Relaxed structures: Pm-3n Nb3Pt(100) on Pna21 MgSiN2(010)

1 cell of Nb3Pt(100) on 1 of MgSiN2(010), with [001] along [001]; the film is strained by +2.0% and −3.6% in the plane and +0.8% along its normal. The learned potential PET-MAD placed the film on the substrate, for up to three pairs of terminations. DFT then relaxed up to 6 Å on each side of the interface, with the rest of the substrate held and the rest of the film rigid, and the same atoms of each slab alone.

The interface (12 Mg, 24 N, 15 Nb, 5 Pt and 12 Si atoms), relaxed in r2SCAN+rVV10:
68
Lattice="4.9739 0 0 0 5.2609 0 0 0 44.8" pbc="T T F"
N 2.893 2.103 7.038
Mg 4.916 2.171 7.195
N 0.722 0.272 7.434
Si 2.347 0.647 7.531
N 3.202 4.99 8.662
Mg 2.475 3.116 8.772
Si 4.932 4.886 8.834
N 0.377 3.203 9.015
N 0.383 0.575 10.254
Si 4.906 2.266 10.432
Mg 2.491 0.452 10.497
N 3.179 2.385 10.626
N 0.697 2.888 11.859
Mg 4.971 4.82 12.037
Si 2.422 3 12.054
N 2.87 4.688 12.247
N 2.87 2.057 13.467
Si 2.422 0.37 13.66
Mg 4.971 2.189 13.677
N 0.694 0.257 13.852
N 3.18 5.004 15.085
Mg 2.485 3.072 15.26
Si 4.909 4.891 15.277
N 0.383 3.204 15.47
N 0.383 0.573 16.69
Mg 2.485 0.441 16.899
Si 4.909 2.261 16.882
N 3.18 2.373 17.075
N 0.694 2.888 18.307
Si 2.422 3 18.5
Mg 4.971 4.82 18.483
N 2.87 4.688 18.692
N 2.87 2.057 19.912
Si 2.423 0.37 20.117
Mg 4.964 2.178 20.098
N 0.693 0.258 20.301
N 3.178 5.015 21.554
Mg 2.48 3.074 21.697
Si 4.911 4.885 21.724
N 0.377 3.191 21.858
N 0.398 0.554 23.148
Si 4.921 2.244 23.253
Mg 2.506 0.426 23.442
N 3.212 2.373 23.503
N 0.765 2.959 24.592
Si 2.498 3.037 24.936
Mg 0.035 4.848 25.053
N 2.901 4.708 25.299
Nb 0.395 2.196 26.48
Nb 2.867 0.748 27.085
Nb 2.907 3.409 27.462
Pt 0.394 4.94 27.748
Nb 0.398 2.287 28.994
Pt 2.9 2.215 30.177
Nb 1.662 4.876 30.176
Nb 4.139 4.88 30.203
Nb 0.424 2.22 31.527
Nb 2.901 0.905 32.783
Nb 2.905 3.529 32.782
Pt 0.417 4.847 32.785
Nb 0.417 2.216 34.115
Pt 2.906 2.213 35.324
Nb 1.671 4.842 35.34
Nb 4.143 4.844 35.336
Nb 0.422 2.214 36.795
Nb 2.895 0.946 37.828
Nb 2.901 3.502 37.832
Pt 0.407 4.839 37.776

The strained slab of Pm-3n Nb3Pt(100) alone (15 Nb and 5 Pt atoms), relaxed in r2SCAN+rVV10:
20
Lattice="4.9739 0 0 0 5.2609 0 0 0 25.6" pbc="T T F"
Nb 0.404 2.087 7.078
Pt 0.404 4.744 8.139
Nb 2.891 0.873 8.3
Nb 2.892 3.428 8.296
Nb 0.405 2.126 9.531
Nb 1.654 4.772 10.789
Nb 4.13 4.772 10.791
Pt 2.892 2.146 10.889
Nb 0.404 2.146 12.18
Nb 2.888 0.83 13.418
Nb 2.893 3.454 13.417
Pt 0.405 4.773 13.419
Nb 0.405 2.141 14.75
Pt 2.894 2.139 15.958
Nb 1.659 4.767 15.974
Nb 4.131 4.77 15.97
Nb 0.41 2.14 17.429
Pt 0.395 4.764 18.41
Nb 2.883 0.872 18.462
Nb 2.889 3.427 18.466

The interface (12 Mg, 24 N, 15 Nb, 5 Pt and 12 Si atoms), relaxed in r2SCAN+rVV10:
68
Lattice="4.9739 0 0 0 5.2609 0 0 0 44.8" pbc="T T F"
N 0.668 2.891 7.088
Mg 4.923 4.757 7.243
N 2.91 4.677 7.51
Si 2.206 3.144 7.568
N 2.884 2.048 8.692
Si 2.416 0.367 8.877
Mg 4.939 2.175 8.86
N 0.69 0.256 9.063
N 3.176 5.019 10.316
Mg 2.484 3.079 10.515
Si 4.907 4.893 10.495
N 0.373 3.203 10.689
N 0.381 0.576 11.909
Mg 2.485 0.441 12.123
Si 4.909 2.261 12.106
N 3.18 2.373 12.299
N 0.694 2.888 13.531
Si 2.422 3 13.723
Mg 4.971 4.82 13.707
N 2.87 4.688 13.916
N 2.87 2.057 15.136
Si 2.422 0.37 15.329
Mg 4.971 2.189 15.346
N 0.694 0.257 15.521
N 3.18 5.004 16.754
Mg 2.485 3.072 16.929
Si 4.909 4.891 16.946
N 0.383 3.204 17.139
N 0.383 0.573 18.359
Mg 2.485 0.441 18.568
Si 4.909 2.261 18.551
N 3.18 2.373 18.744
N 0.694 2.888 19.976
Mg 4.965 4.814 20.12
Si 2.424 3.007 20.169
N 2.876 4.695 20.331
N 2.863 2.08 21.608
Si 2.428 0.378 21.73
Mg 0.015 2.211 21.837
N 0.701 0.247 21.911
N 3.2 4.983 23.124
Si 4.915 4.913 23.332
Mg 2.483 3.082 23.481
N 0.39 3.272 23.718
N 0.431 0.687 24.643
Mg 2.553 0.48 24.86
Si 4.886 2.296 25.167
N 3.148 2.35 25.325
Nb 0.415 4.865 26.435
Nb 2.955 3.462 27.135
Nb 2.994 0.833 27.599
Pt 0.509 2.302 27.588
Nb 0.5 4.897 28.942
Nb 1.753 2.222 30.127
Nb 4.229 2.238 30.118
Pt 2.991 4.798 30.175
Nb 0.503 4.848 31.488
Nb 2.993 0.893 32.741
Pt 0.506 2.212 32.743
Nb 2.989 3.53 32.742
Nb 0.505 4.841 34.074
Nb 1.759 2.207 35.298
Nb 4.232 2.209 35.294
Pt 2.994 4.839 35.282
Nb 0.51 4.84 36.754
Pt 0.496 2.204 37.734
Nb 2.989 0.866 37.791
Nb 2.984 3.572 37.786

The interface (12 Mg, 24 N, 15 Nb, 5 Pt and 12 Si atoms), relaxed in r2SCAN+rVV10:
68
Lattice="4.9739 0 0 0 5.2609 0 0 0 44.8" pbc="T T F"
N 0.668 2.891 6.726
Mg 4.923 4.757 6.882
N 2.91 4.677 7.148
Si 2.206 3.144 7.206
N 2.884 2.048 8.33
Si 2.416 0.367 8.515
Mg 4.939 2.175 8.498
N 0.69 0.256 8.701
N 3.176 5.019 9.954
Si 4.907 4.893 10.134
Mg 2.484 3.079 10.153
N 0.373 3.203 10.328
N 0.381 0.576 11.547
Si 4.909 2.261 11.744
Mg 2.485 0.441 11.761
N 3.18 2.373 11.937
N 0.694 2.888 13.169
Mg 4.971 4.82 13.345
Si 2.422 3 13.362
N 2.87 4.688 13.554
N 2.87 2.057 14.774
Si 2.422 0.37 14.967
Mg 4.971 2.189 14.984
N 0.694 0.257 15.159
N 3.18 5.004 16.392
Mg 2.485 3.072 16.567
Si 4.909 4.891 16.584
N 0.383 3.204 16.777
N 0.383 0.573 17.997
Mg 2.485 0.441 18.206
Si 4.909 2.261 18.19
N 3.18 2.373 18.382
N 0.694 2.888 19.614
Si 2.421 2.999 19.816
Mg 4.966 4.813 19.783
N 2.87 4.686 20.017
N 2.861 2.057 21.234
Si 2.412 0.37 21.433
Mg 4.958 2.175 21.397
N 0.679 0.258 21.585
N 3.162 5.021 22.881
Si 4.896 4.885 23.004
Mg 2.483 3.07 23.053
N 0.371 3.205 23.147
N 0.433 0.585 24.362
Si 4.952 2.245 24.538
Mg 2.539 0.414 24.814
N 3.196 2.473 24.942
Pt 0.385 0.228 26.719
Nb 1.628 2.927 26.657
Nb 4.091 3.001 26.788
Nb 2.853 0.415 27.938
Nb 0.403 1.661 29.212
Pt 2.885 3.035 29.321
Nb 0.409 4.299 29.266
Nb 2.884 0.407 30.509
Pt 0.392 0.36 31.848
Nb 1.639 2.992 31.853
Nb 4.129 2.988 31.852
Nb 2.878 0.364 33.116
Pt 2.877 2.993 34.406
Nb 0.389 1.676 34.459
Nb 0.388 4.314 34.456
Nb 2.877 0.362 35.706
Pt 0.392 0.364 37.041
Nb 1.655 2.994 36.956
Nb 4.107 2.997 36.954
Nb 2.88 0.363 38.144

The strained slab of Pm-3n Nb3Pt(100) alone (15 Nb and 5 Pt atoms), relaxed in r2SCAN+rVV10:
20
Lattice="4.9739 0 0 0 5.2609 0 0 0 25.6" pbc="T T F"
Nb 1.601 3.037 7.075
Nb 4.119 3.036 7.077
Pt 0.372 0.408 7.203
Nb 2.859 0.404 8.103
Pt 2.859 3.032 9.547
Nb 0.373 1.732 9.648
Nb 0.372 4.337 9.646
Nb 2.859 0.402 10.792
Pt 0.37 0.404 12.174
Nb 1.617 3.036 12.179
Nb 4.107 3.032 12.178
Nb 2.856 0.408 13.442
Pt 2.855 3.037 14.732
Nb 0.366 1.72 14.785
Nb 0.366 4.358 14.782
Nb 2.854 0.406 16.032
Nb 1.633 3.038 17.282
Nb 4.085 3.041 17.28
Pt 0.369 0.408 17.367
Nb 2.857 0.407 18.47
